Relaxed point defects in SnTi3O8 (Cmmm)

Each is one defect in a periodic cell, named by the atoms that it adds and removes. Nearby atoms may have rearranged, and its site needn't be the most stable one. Unless it was free, the lattice is the bulk crystal's, which may come from another functional.

O in place of one Ti atom (O65Sn8Ti23, charge -2), loosely relaxed in r2SCAN:
96
Lattice="6.5607 -6.5596 -6.0392 6.5607 6.5596 -6.0392 6.5607 -6.5596 6.0392" pbc="T T T"
O 12.712 -1.321 -10.557
O 12.496 -0.612 -9.327
O 11.166 -0.042 -9.229
Ti 9.866 3.252 -9.064
O 9.811 -4.596 -7.62
O 16.379 -4.587 -7.643
Ti 13.151 -3.236 -7.579
O 9.91 -1.96 -7.625
O 9.873 1.957 -7.615
Ti 9.807 -0.027 -7.532
O 13.246 -1.517 -7.302
O 11.058 -6.541 -6.051
O 17.604 -6.484 -6.087
O 7.829 -3.18 -6.098
O 8.622 -0.014 -6.073
Sn 13.091 -6.537 -6.044
O 11.886 -3.382 -5.986
O 14.395 -3.413 -5.958
Sn 9.863 -3.281 -6.043
O 11.087 -0.003 -6.042
O 7.779 3.345 -6
Sn 9.822 3.29 -6.039
Ti 16.284 -6.582 -4.554
O 6.62 -5.093 -4.638
O 13.137 -7.848 -4.455
Ti 9.723 -6.55 -4.476
O 9.807 -4.585 -4.461
O 16.41 -4.595 -4.455
Ti 6.564 -3.35 -4.506
Ti 13.147 -3.269 -4.527
O 9.869 -1.965 -4.467
O 6.57 -1.285 -4.469
Ti 9.91 0.013 -4.48
O 6.56 1.295 -4.477
O 9.836 1.964 -4.475
Ti 6.549 3.148 -4.482
O 13.137 -5.259 -4.435
O 13.128 -1.31 -4.445
O 8.579 -0.014 -3.053
O 7.835 3.31 -3.084
Ti 9.878 -9.812 -3.022
O 11.831 -9.821 -3.03
O 14.419 -9.817 -3.034
O 8.627 -6.582 -3.022
O 11.131 -6.544 -3.009
Ti 12.998 -6.527 -3.015
O 15.196 -6.543 -3.013
O 5.263 -3.265 -3.033
Ti 9.792 -3.27 -3.027
O 11.837 -3.287 -2.998
O 14.409 -3.273 -2.988
O 7.856 -3.244 -3.012
Ti 6.636 -0.102 -2.968
O 4.563 -0.004 -3.007
O 11.123 0.012 -3.029
O 5.272 3.243 -3.002
O 9.813 -8.535 -1.575
O 13.14 -7.855 -1.608
Ti 9.723 -6.55 -1.568
O 13.157 -5.243 -1.562
O 9.819 -4.588 -1.583
Ti 13.087 -3.251 -1.565
O 3.28 -1.967 -1.578
O 9.855 -1.959 -1.579
O 6.556 -1.313 -1.562
Ti 9.892 0.007 -1.555
O 6.597 1.285 -1.594
Ti 13.159 -9.817 -1.534
O 6.547 -5.165 -1.46
Ti 6.545 -3.414 -1.54
O 13.095 -1.28 -1.544
Ti 3.337 -0.02 -1.528
O 11.886 -9.776 -0.052
Sn 13.096 -13.051 0.016
Sn 9.86 -9.851 -0.003
O 11.087 -6.566 0.004
Sn 13.124 -6.582 -0.009
Sn 6.578 -6.543 -0.033
O 8.631 -6.527 0.03
Sn 9.84 -3.287 -0.008
O 11.874 -3.323 -0.02
O 5.308 -3.233 0.035
O 7.804 -3.245 0.027
O 2.019 -0.048 0.009
O 8.585 -0.015 -0.027
Ti 9.932 -6.585 1.511
Ti 6.561 -3.251 1.511
O 9.839 -8.528 1.575
O 6.565 -5.243 1.585
O 9.856 -4.597 1.583
O 3.293 -1.962 1.579
O 9.838 -1.973 1.561
O 8.572 -6.568 3.02
Ti 6.69 -6.547 3.009
Ti 9.85 -3.309 3.01
O 6.577 -5.221 4.434

O in place of one Ti atom (O65Sn8Ti23, charge -4), loosely relaxed in r2SCAN:
96
Lattice="6.5607 -6.5596 -6.0392 6.5607 6.5596 -6.0392 6.5607 -6.5596 6.0392" pbc="T T T"
O 13.677 -1.356 -10.815
O 12.531 -1.564 -9.977
Ti 16.331 -3.273 -9.051
O 10.983 0.092 -9.002
O 9.76 -4.59 -7.583
O 16.428 -4.58 -7.604
Ti 13.102 -3.219 -7.583
O 9.85 -1.963 -7.603
Ti 9.809 -0.021 -7.604
O 9.848 2.002 -7.606
O 13.099 -1.47 -7.42
O 8.637 -6.47 -6.074
O 7.789 -3.205 -6.065
O 7.815 3.157 -6.108
O 17.662 -6.584 -6.013
O 11.85 -3.359 -5.98
Sn 9.816 -3.261 -6.025
O 14.365 -3.347 -5.985
Sn 6.562 0.034 -6.005
O 8.592 0.028 -6.005
O 11.061 0.019 -6.017
O 6.543 -5.121 -4.588
O 13.113 -7.851 -4.45
O 16.409 -4.57 -4.456
Ti 6.572 -3.354 -4.507
Ti 13.104 -3.306 -4.529
O 13.113 -1.3 -4.484
Ti 9.893 0.011 -4.496
Ti 6.531 3.321 -4.531
Ti 16.503 -6.583 -4.428
Ti 9.722 -6.546 -4.443
O 13.12 -5.247 -4.445
O 9.818 -4.569 -4.448
O 9.846 -1.952 -4.449
O 6.555 -1.275 -4.44
O 6.548 1.338 -4.434
O 9.852 1.985 -4.447
O 11.823 -9.798 -3.023
O 14.376 -9.814 -3.016
O 11.126 -6.55 -3.019
Ti 13.093 -6.58 -3.019
O 15.072 -6.551 -3
O 8.647 -6.514 -2.982
Ti 3.345 -3.317 -3.01
Ti 9.826 -3.278 -3.005
O 11.833 -3.268 -3.018
O 14.403 -3.275 -3.015
O 5.259 -3.243 -3.015
O 7.861 -3.248 -3.018
O 4.546 0.031 -3.018
Ti 6.578 -0.009 -2.999
O 8.577 0.017 -2.995
O 11.122 0.009 -3.019
Ti 3.316 3.201 -2.995
O 7.858 3.26 -3.003
O 5.188 3.07 -2.919
Ti 13.088 -9.81 -1.559
O 9.817 -8.518 -1.566
O 13.106 -7.835 -1.561
Ti 9.801 -6.543 -1.567
O 13.078 -5.235 -1.575
Ti 13.169 -3.296 -1.57
O 3.258 -1.945 -1.567
O 9.852 -1.946 -1.573
O 6.553 -1.291 -1.581
O 13.139 -1.273 -1.583
O 6.593 1.296 -1.554
O 6.564 -5.113 -1.453
O 9.841 -4.555 -1.547
Ti 6.571 -3.359 -1.529
Ti 3.359 -0.013 -1.498
Ti 9.808 0.015 -1.522
Sn 6.551 -6.544 -0.089
Sn 13.132 -12.996 -0.026
Sn 9.833 -9.821 0.01
O 11.862 -9.77 -0.028
O 8.606 -6.552 0.01
O 11.08 -6.54 0.028
Sn 3.28 -3.266 0.009
O 5.308 -3.213 0.036
O 7.806 -3.196 0.038
Sn 9.841 -3.232 0.019
O 11.883 -3.248 -0.014
O 4.531 0.01 -0.009
Sn 6.583 0.001 -0.001
O 8.626 0.004 -0.003
Ti 9.845 -6.575 1.523
O 6.554 -5.239 1.548
Ti 6.557 -3.303 1.541
O 9.828 -8.51 1.586
O 9.801 -4.579 1.563
O 3.259 -1.957 1.58
O 9.836 -1.965 1.623
Ti 6.621 -6.609 2.988
O 8.55 -6.549 3
O 6.544 -5.199 4.411

O in place of one Ti atom (O65Sn8Ti23, charge -1, atomic moments summing to 0.9 μB), loosely relaxed in r2SCAN:
96
Lattice="6.5607 -6.5596 -6.0392 6.5607 6.5596 -6.0392 6.5607 -6.5596 6.0392" pbc="T T T"
O 12.786 -1.254 -10.487
O 12.561 -0.488 -9.33
O 11.289 -0.093 -9.214
Ti 9.861 3.245 -9.06
O 9.817 -4.59 -7.622
O 16.394 -4.595 -7.632
Ti 13.148 -3.261 -7.591
O 9.91 -1.947 -7.621
O 9.87 1.946 -7.608
Ti 9.727 -0.025 -7.462
O 13.154 -1.497 -7.385
O 17.61 -6.513 -6.079
O 7.829 -3.189 -6.094
O 11.048 -6.544 -6.049
Sn 13.07 -6.537 -6.042
O 11.89 -3.388 -5.985
O 14.393 -3.372 -5.977
Sn 9.866 -3.279 -6.038
O 8.583 -0.016 -6.038
O 11.063 0.002 -6.037
O 7.785 3.343 -5.995
Sn 9.829 3.289 -6.032
Ti 16.251 -6.595 -4.613
O 6.608 -5.105 -4.633
O 13.145 -7.843 -4.455
Ti 9.713 -6.549 -4.478
O 9.807 -4.588 -4.46
O 16.441 -4.619 -4.455
Ti 6.564 -3.348 -4.5
Ti 13.139 -3.268 -4.528
O 9.87 -1.964 -4.461
O 6.56 -1.29 -4.466
O 13.118 -1.308 -4.461
Ti 9.913 0.015 -4.465
O 6.562 1.282 -4.477
O 9.837 1.959 -4.47
Ti 6.565 3.108 -4.48
O 13.159 -5.257 -4.439
O 7.834 3.292 -3.069
Ti 9.902 -9.809 -3.019
O 11.838 -9.816 -3.031
O 14.426 -9.812 -3.037
O 8.62 -6.58 -3.021
O 15.25 -6.551 -3.019
O 11.13 -6.542 -3.011
Ti 12.983 -6.523 -3.019
O 5.266 -3.274 -3.03
Ti 9.794 -3.275 -3.024
O 11.845 -3.289 -2.996
O 14.414 -3.273 -2.989
O 7.855 -3.247 -3.014
Ti 6.626 -0.119 -2.965
O 4.556 -0.008 -3.013
O 8.579 -0.018 -3.039
O 11.126 0.01 -3.026
O 5.277 3.25 -3.016
O 9.819 -8.538 -1.578
O 13.151 -7.85 -1.611
Ti 9.712 -6.551 -1.564
O 13.158 -5.243 -1.557
O 9.826 -4.59 -1.577
Ti 13.096 -3.247 -1.562
O 3.284 -1.974 -1.578
O 9.857 -1.96 -1.578
O 6.552 -1.314 -1.559
Ti 9.896 0.005 -1.572
O 6.583 1.283 -1.595
Ti 13.161 -9.807 -1.531
O 6.542 -5.17 -1.471
Ti 6.548 -3.419 -1.536
O 13.099 -1.275 -1.548
Ti 3.34 -0.029 -1.531
O 11.892 -9.774 -0.052
Sn 13.102 -13.023 -0.024
Sn 9.864 -9.851 0.001
Sn 6.558 -6.558 -0.049
O 8.607 -6.552 0.021
O 11.062 -6.566 0.008
Sn 13.08 -6.591 -0.01
Sn 9.851 -3.285 -0.005
O 11.888 -3.288 0.005
O 5.312 -3.233 0.035
O 7.81 -3.245 0.027
O 2.013 -0.047 0.005
O 8.573 -0.012 -0.037
Ti 9.903 -6.59 1.516
Ti 6.568 -3.25 1.503
O 9.839 -8.536 1.58
O 6.561 -5.247 1.571
O 9.85 -4.593 1.583
O 3.291 -1.963 1.585
O 9.85 -1.958 1.56
O 8.569 -6.569 3.02
Ti 6.686 -6.54 2.988
Ti 9.837 -3.319 3.016
O 6.574 -5.208 4.409

O in place of one Ti atom (O65Sn8Ti23, charge -3, atomic moments summing to 0.9 μB), loosely relaxed in r2SCAN:
96
Lattice="6.5607 -6.5596 -6.0392 6.5607 6.5596 -6.0392 6.5607 -6.5596 6.0392" pbc="T T T"
O 13.6 -1.353 -10.769
O 12.527 -1.472 -10.002
Ti 16.374 -3.269 -9.053
O 10.965 0.114 -9.009
O 9.762 -4.588 -7.584
O 16.406 -4.576 -7.61
Ti 13.088 -3.242 -7.562
O 9.861 -1.962 -7.609
Ti 9.817 -0.011 -7.601
O 9.834 2.007 -7.603
O 13.07 -1.465 -7.513
Sn 13.106 -0.016 -6.152
O 8.623 -6.487 -6.06
O 7.786 -3.209 -6.066
O 7.809 3.163 -6.063
Sn 13.141 -6.555 -6.03
O 17.67 -6.558 -6.009
O 11.854 -3.352 -5.981
Sn 9.817 -3.255 -6.027
O 14.357 -3.32 -5.99
Sn 6.557 0.004 -6.018
O 8.588 0.018 -6.003
O 11.06 0.018 -6.023
O 6.553 -5.13 -4.563
O 16.392 -4.557 -4.458
Ti 6.568 -3.36 -4.503
Ti 13.108 -3.3 -4.514
O 13.109 -1.303 -4.498
Ti 9.881 0.009 -4.498
Ti 6.57 3.169 -4.494
O 13.107 -7.849 -4.448
Ti 16.464 -6.553 -4.429
Ti 9.765 -6.531 -4.446
O 13.121 -5.237 -4.446
O 9.827 -4.562 -4.448
O 9.853 -1.953 -4.448
O 6.55 -1.283 -4.441
O 6.564 1.313 -4.449
O 9.846 1.982 -4.444
O 11.817 -9.797 -3.032
O 14.382 -9.803 -3.026
Ti 13.091 -6.569 -3.024
O 8.651 -6.525 -3.008
O 11.128 -6.541 -3.015
O 15.064 -6.548 -3
Ti 3.351 -3.305 -3.006
Ti 9.818 -3.272 -3.001
O 11.84 -3.259 -2.998
O 14.394 -3.259 -3
O 5.261 -3.247 -3.011
O 7.863 -3.243 -3.017
Ti 6.581 -0.075 -2.964
O 4.55 0.027 -3.014
O 8.574 0.002 -2.995
O 11.124 0.008 -3.014
Ti 3.312 3.209 -2.994
O 7.831 3.272 -3.026
O 5.208 3.055 -2.934
Ti 13.098 -9.793 -1.559
O 9.813 -8.519 -1.576
O 13.103 -7.839 -1.574
Ti 9.779 -6.539 -1.572
O 13.081 -5.228 -1.559
Ti 13.162 -3.286 -1.561
O 3.259 -1.945 -1.561
O 9.863 -1.946 -1.562
O 6.553 -1.306 -1.565
O 6.604 1.286 -1.559
O 6.576 -5.133 -1.469
O 9.847 -4.554 -1.542
Ti 6.576 -3.388 -1.524
O 13.144 -1.257 -1.549
Ti 3.342 -0.01 -1.505
Ti 9.821 0.013 -1.52
Sn 13.137 -12.929 -0.058
Sn 9.831 -9.816 0.005
O 11.865 -9.784 -0.032
O 8.599 -6.57 0.002
O 11.077 -6.543 0.024
Sn 3.286 -3.265 0.012
O 5.315 -3.226 0.032
O 7.815 -3.2 0.038
Sn 9.854 -3.231 0.028
O 11.9 -3.23 0.049
O 4.53 0.015 -0.014
O 8.623 -0.002 -0.002
Ti 9.851 -6.575 1.52
O 6.559 -5.25 1.538
Ti 6.568 -3.31 1.529
O 9.832 -8.509 1.584
O 9.8 -4.581 1.569
O 3.239 -1.953 1.578
O 9.885 -1.955 1.628
Ti 6.617 -6.603 2.97
O 8.549 -6.556 3.002
O 6.55 -5.176 4.37

O in place of one Sn atom (O65Sn7Ti24, charge -2), loosely relaxed in r2SCAN:
96
Lattice="6.5607 -6.5596 -6.0392 6.5607 6.5596 -6.0392 6.5607 -6.5596 6.0392" pbc="T T T"
O 13.092 -1.444 -10.36
Ti 13.102 -0.162 -9.157
O 11.143 0.03 -9.075
O 9.777 -4.593 -7.612
O 16.421 -4.603 -7.625
Ti 13.092 -3.302 -7.618
O 9.865 -1.967 -7.626
O 13.116 -1.341 -7.601
Ti 9.821 -0.004 -7.603
O 9.847 1.972 -7.623
O 7.795 -3.232 -6.067
O 8.6 -0.005 -6.066
O 17.605 -6.542 -6.04
Sn 9.831 -3.285 -6.04
O 11.869 -3.305 -6.048
O 14.354 -3.308 -6.042
Sn 16.398 -3.295 -6.039
O 11.057 -0.005 -6.05
Sn 13.107 -0.003 -6.041
O 7.788 3.241 -6.033
Sn 9.83 3.286 -6.041
O 8.511 -6.44 -5.866
O 7.164 -5.91 -5.776
Ti 16.49 -6.566 -4.593
O 13.096 -7.879 -4.463
O 6.889 -5.295 -4.505
O 13.087 -5.268 -4.484
O 16.385 -4.603 -4.467
Ti 6.58 -3.194 -4.477
Ti 13.12 -3.243 -4.54
O 9.827 -1.97 -4.47
O 6.547 -1.307 -4.485
O 13.107 -1.333 -4.494
Ti 9.869 -0.004 -4.508
O 6.535 1.28 -4.462
O 9.833 1.962 -4.472
Ti 6.547 3.263 -4.52
Ti 9.877 -6.565 -4.414
O 9.846 -4.581 -4.445
O 14.415 -9.784 -3.061
O 5.296 -3.353 -3.085
O 14.413 -3.316 -3.055
O 11.097 -0.026 -3.051
O 8.574 -6.608 -2.973
O 11.104 -6.554 -2.991
O 15.123 -6.568 -3.01
Ti 13.203 -6.533 -3.026
O 7.842 -3.26 -3.022
Ti 9.897 -3.284 -3.021
O 11.823 -3.299 -3.039
Ti 16.33 -3.298 -3.025
O 4.513 0.011 -3
Ti 6.687 0.009 -2.995
O 8.546 -0.004 -3.042
O 5.257 3.204 -2.989
O 7.837 3.21 -2.994
Ti 13.1 -0.002 -2.882
O 13.127 -1.377 -1.665
O 9.84 -8.542 -1.564
O 13.086 -7.869 -1.594
O 6.568 -5.257 -1.58
O 13.116 -5.246 -1.605
O 9.823 -4.595 -1.575
O 3.228 -1.966 -1.58
O 9.86 -1.968 -1.576
O 6.516 -1.329 -1.61
Ti 3.299 0.013 -1.615
O 6.538 1.275 -1.559
Ti 13.097 -9.867 -1.505
Ti 9.83 -6.571 -1.526
Ti 6.565 -3.369 -1.544
Ti 13.105 -3.175 -1.52
Ti 9.94 -0.008 -1.455
O 11.885 -9.873 0.017
O 8.599 -6.576 0.006
O 11.067 -6.563 0.015
Sn 13.112 -6.543 -0.033
O 5.308 -3.272 -0.021
O 7.787 -3.26 -0.022
Sn 9.824 -3.282 -0.004
O 11.87 -3.312 -0.001
Sn 6.521 -0.055 0
O 4.429 -0.036 -0.005
O 8.583 -0.024 -0.011
Ti 9.817 -6.565 1.525
O 6.551 -5.236 1.534
Ti 6.528 -3.323 1.543
O 9.85 -8.532 1.577
O 9.822 -4.596 1.57
O 3.234 -1.971 1.576
O 9.873 -1.97 1.574
O 8.545 -6.565 3.007
Ti 3.291 -3.29 3.017
Ti 9.774 -3.275 3.012
O 5.233 -3.217 2.962
O 6.479 -5.103 4.195

O in place of one Sn atom (O65Sn7Ti24, charge -4), loosely relaxed in r2SCAN:
96
Lattice="6.5607 -6.5596 -6.0392 6.5607 6.5596 -6.0392 6.5607 -6.5596 6.0392" pbc="T T T"
O 13.122 -1.406 -10.389
Ti 9.843 -3.254 -9.056
O 11.117 -0.017 -9.034
O 9.835 -4.608 -7.622
O 16.415 -4.617 -7.593
Ti 13.094 -3.229 -7.559
O 9.849 -1.992 -7.601
O 13.125 -1.34 -7.582
O 9.829 1.952 -7.606
Ti 9.894 0.003 -7.548
O 11.071 -0.009 -6.054
O 15.124 -6.575 -6.024
O 7.79 -3.252 -6.014
Sn 9.825 -3.31 -6.036
O 11.87 -3.309 -6.031
O 14.351 -3.296 -6.016
Sn 16.387 -3.294 -6.031
Sn 6.562 -0.027 -6.031
O 8.604 -0.028 -6.029
O 7.803 3.257 -6.029
Sn 9.843 3.26 -6.027
Ti 9.777 -6.594 -4.571
Ti 6.544 -3.323 -4.556
O 13.075 -7.882 -4.468
Ti 16.481 -6.566 -4.538
O 13.111 -5.262 -4.452
O 9.819 -4.613 -4.458
O 16.432 -4.611 -4.459
Ti 13.1 -3.231 -4.469
O 9.846 -2.001 -4.463
O 6.548 1.298 -4.457
O 9.846 1.951 -4.457
Ti 6.547 3.355 -4.521
O 6.542 -5.16 -4.355
O 6.56 -1.319 -4.437
O 13.087 -1.319 -4.443
Ti 9.753 -0.036 -4.423
Ti 6.592 -6.537 -3.198
O 14.441 -9.724 -3.097
O 8.565 -6.578 -3.013
O 11.121 -6.576 -2.986
O 15.116 -6.59 -3.006
Ti 13.213 -6.541 -3.016
O 5.254 -3.264 -2.979
O 7.86 -3.263 -2.992
Ti 9.782 -3.309 -3.016
O 11.832 -3.323 -3.017
O 14.417 -3.324 -3.044
O 4.553 -0.017 -3.015
Ti 6.448 0.018 -3.013
O 8.55 -0.016 -3.028
O 11.082 -0.043 -3.03
O 5.272 3.244 -2.988
O 7.862 3.229 -2.992
Ti 9.767 3.233 -3.007
Ti 13.05 0.029 -2.837
O 13.153 -1.388 -1.701
Ti 13.082 -9.876 -1.572
O 9.832 -8.559 -1.579
O 13.124 -7.907 -1.574
Ti 9.912 -6.589 -1.595
O 6.57 -5.251 -1.559
O 13.137 -5.274 -1.573
O 9.833 -4.606 -1.57
Ti 6.526 -3.318 -1.564
O 3.259 -1.995 -1.566
O 9.844 -1.996 -1.569
O 6.556 -1.33 -1.571
O 6.559 1.308 -1.57
Ti 13.115 -3.211 -1.527
Ti 3.125 -0.009 -1.482
Ti 9.884 -0.043 -1.44
O 11.863 -9.733 0.026
Sn 6.566 -6.56 0.016
O 8.615 -6.583 0.023
O 11.082 -6.585 -0.017
O 5.317 -3.292 -0.006
O 7.804 -3.282 0.011
Sn 9.838 -3.307 0.005
O 11.88 -3.303 -0.005
O 2.088 -0.085 0.034
O 10.982 -0.088 0.024
O 4.51 -0.005 -0.009
Sn 6.535 -0.01 -0.002
Ti 9.809 -6.564 1.53
Ti 6.588 -3.294 1.522
O 9.852 -8.56 1.583
O 6.559 -5.25 1.598
O 9.844 -4.608 1.584
O 3.296 -2.003 1.601
O 9.885 -1.995 1.578
Ti 9.831 -9.827 3.022
O 8.594 -6.669 2.956
O 5.301 -3.315 3.026
O 7.336 -5.15 4.301
O 5.982 -5.286 4.767

O in place of one Sn atom (O65Sn7Ti24, charge -6), loosely relaxed in r2SCAN:
96
Lattice="6.5607 -6.5596 -6.0392 6.5607 6.5596 -6.0392 6.5607 -6.5596 6.0392" pbc="T T T"
O 13.124 -1.6 -10.315
O 11.119 0.011 -9.104
Ti 9.85 0.008 -7.662
O 9.791 -4.622 -7.639
O 16.451 -4.621 -7.641
Ti 13.118 -3.213 -7.583
O 9.865 -1.994 -7.638
O 13.116 -1.407 -7.564
O 9.865 1.959 -7.647
O 14.361 -3.368 -6.052
O 7.82 -3.282 -6.091
Sn 9.859 -3.321 -6.071
Sn 16.383 -3.32 -6.073
O 8.606 -0.012 -6.073
O 11.056 -0.033 -6.058
O 7.809 3.17 -6.064
Sn 9.842 3.253 -6.06
O 11.882 -3.373 -6.05
Sn 13.117 -0.08 -6.023
O 6.544 -5.831 -5.097
Ti 6.558 -3.218 -4.701
Ti 9.766 -6.554 -4.593
Ti 16.469 -6.557 -4.6
O 13.121 -7.905 -4.462
O 13.125 -5.291 -4.472
O 9.786 -4.597 -4.471
O 16.445 -4.597 -4.474
Ti 13.126 -3.293 -4.476
O 9.916 -1.982 -4.538
O 13.123 -1.372 -4.473
O 6.561 -1.344 -4.527
Ti 9.834 -0.013 -4.528
O 6.565 1.227 -4.45
O 9.858 1.946 -4.489
Ti 6.563 3.27 -4.548
Ti 6.552 -6.385 -3.513
O 6.615 -4.438 -3.391
O 8.558 -6.56 -3.06
O 11.856 -3.342 -3.056
O 14.394 -3.339 -3.054
O 8.571 -0.051 -3.069
O 4.554 -0.048 -3.073
O 11.126 -0.019 -3.067
O 11.115 -6.585 -3.018
Ti 13.086 -6.597 -3.033
O 15.126 -6.589 -3.015
Ti 3.311 -3.221 -3.041
Ti 9.82 -3.212 -3.039
Ti 6.591 -0.017 -2.969
O 5.235 3.145 -2.98
O 7.887 3.148 -2.977
Ti 3.333 3.274 -3.039
Ti 9.786 3.274 -3.039
O 5.08 -2.917 -2.918
O 8.065 -2.871 -2.89
Ti 13.129 -0.019 -2.841
Ti 13.121 -9.911 -1.698
Ti 6.574 -3.419 -1.727
O 13.122 -1.413 -1.668
O 9.823 -8.552 -1.6
O 13.117 -7.886 -1.59
Ti 9.788 -6.551 -1.596
O 13.122 -5.277 -1.618
O 9.814 -4.603 -1.609
O 6.55 -1.329 -1.57
O 6.564 1.254 -1.593
Ti 13.124 -3.231 -1.547
O 3.116 -1.968 -1.545
O 10.035 -1.967 -1.538
Ti 3.184 -0.028 -1.5
Ti 9.944 -0.029 -1.508
O 6.551 -5.245 -1.356
O 11.86 -9.848 -0.052
O 8.62 -6.595 -0.029
O 11.073 -6.569 -0.029
Sn 13.12 -6.552 -0.031
O 11.879 -3.397 -0.023
O 5.308 -3.251 -0.027
Sn 9.846 -3.308 -0.021
O 7.819 -3.248 -0.029
O 2.13 -0.032 -0.026
O 4.54 -0.012 -0.012
Sn 6.56 -0.048 -0.003
O 8.58 -0.021 -0.019
O 10.987 -0.025 -0.027
Ti 6.56 -3.367 1.402
O 9.772 -8.541 1.502
Ti 9.882 -6.574 1.537
O 6.565 -5.264 1.563
O 9.819 -4.614 1.55
O 3.24 -1.996 1.562
O 9.886 -1.997 1.562
O 8.561 -6.582 2.979
O 5.265 -3.265 2.962
O 7.859 -3.261 2.965
O 6.563 -5.184 4.32

O in place of one Sn atom (O65Sn7Ti24, charge -1, atomic moments summing to 0.9 μB), loosely relaxed in r2SCAN:
96
Lattice="6.5607 -6.5596 -6.0392 6.5607 6.5596 -6.0392 6.5607 -6.5596 6.0392" pbc="T T T"
O 13.096 -1.438 -10.353
Ti 13.087 -0.207 -9.09
O 11.148 0.023 -9.069
O 9.77 -4.612 -7.605
O 16.416 -4.599 -7.626
Ti 13.088 -3.333 -7.61
O 9.86 -1.969 -7.625
O 13.114 -1.344 -7.58
Ti 9.821 -0.004 -7.587
O 9.845 1.973 -7.626
O 7.79 -3.254 -6.063
O 8.606 0 -6.06
O 17.613 -6.546 -6.039
Sn 9.831 -3.285 -6.043
O 11.869 -3.306 -6.046
O 14.35 -3.31 -6.043
Sn 16.395 -3.292 -6.042
O 11.058 -0.002 -6.045
Sn 13.098 0.009 -6.019
O 7.786 3.254 -6.034
O 8.382 -6.421 -5.857
O 7.11 -6.017 -5.749
Ti 16.495 -6.569 -4.593
O 6.841 -5.343 -4.559
O 13.083 -7.877 -4.461
O 13.084 -5.27 -4.487
O 9.83 -4.598 -4.46
O 16.389 -4.603 -4.471
Ti 13.123 -3.239 -4.539
Ti 6.564 -3.141 -4.495
O 9.83 -1.97 -4.47
O 6.553 -1.29 -4.497
O 13.116 -1.328 -4.483
Ti 9.879 -0.002 -4.498
O 6.552 1.285 -4.461
O 9.833 1.97 -4.472
Ti 6.541 3.268 -4.519
Ti 9.945 -6.557 -4.358
O 14.411 -9.777 -3.063
O 5.294 -3.348 -3.095
O 7.83 -3.282 -3.054
O 14.411 -3.312 -3.054
O 8.578 -6.595 -2.979
O 11.117 -6.555 -2.977
O 15.133 -6.567 -3.015
Ti 13.238 -6.528 -3.03
Ti 9.898 -3.278 -3.021
O 11.818 -3.298 -3.041
Ti 16.331 -3.306 -3.032
O 4.553 0.007 -3.04
Ti 6.71 0.014 -2.999
O 8.559 -0.004 -3.038
O 11.111 -0.012 -3.042
O 5.255 3.202 -2.983
O 7.834 3.21 -2.987
Ti 9.838 3.265 -3.022
Ti 13.115 0.002 -2.866
O 13.136 -1.365 -1.656
Ti 3.375 0 -1.687
O 9.832 -8.534 -1.568
O 13.101 -7.857 -1.591
O 6.571 -5.263 -1.576
O 13.123 -5.232 -1.615
O 9.818 -4.597 -1.578
Ti 6.566 -3.371 -1.557
O 3.235 -1.958 -1.583
O 9.851 -1.972 -1.584
O 6.516 -1.327 -1.612
O 6.532 1.267 -1.555
Ti 13.094 -9.85 -1.522
Ti 9.809 -6.568 -1.51
Ti 13.106 -3.178 -1.52
Ti 9.944 -0.007 -1.449
O 11.882 -9.855 0.007
O 8.589 -6.574 0.002
O 11.069 -6.556 0.006
Sn 13.115 -6.518 -0.043
Sn 3.27 -3.269 -0.006
O 5.309 -3.274 -0.027
O 7.783 -3.26 -0.029
Sn 9.821 -3.282 -0.004
O 11.87 -3.31 -0.002
Sn 6.52 -0.061 0.002
O 4.396 -0.019 -0.003
O 8.587 -0.027 -0.009
Ti 9.807 -6.566 1.493
Ti 6.525 -3.319 1.534
O 9.846 -8.529 1.57
O 6.56 -5.231 1.554
O 9.819 -4.599 1.569
O 9.873 -1.974 1.576
O 3.211 -1.948 1.562
O 8.574 -6.567 3.002
Ti 9.769 -3.277 3.011
O 5.232 -3.226 2.967
O 6.533 -5.111 4.254
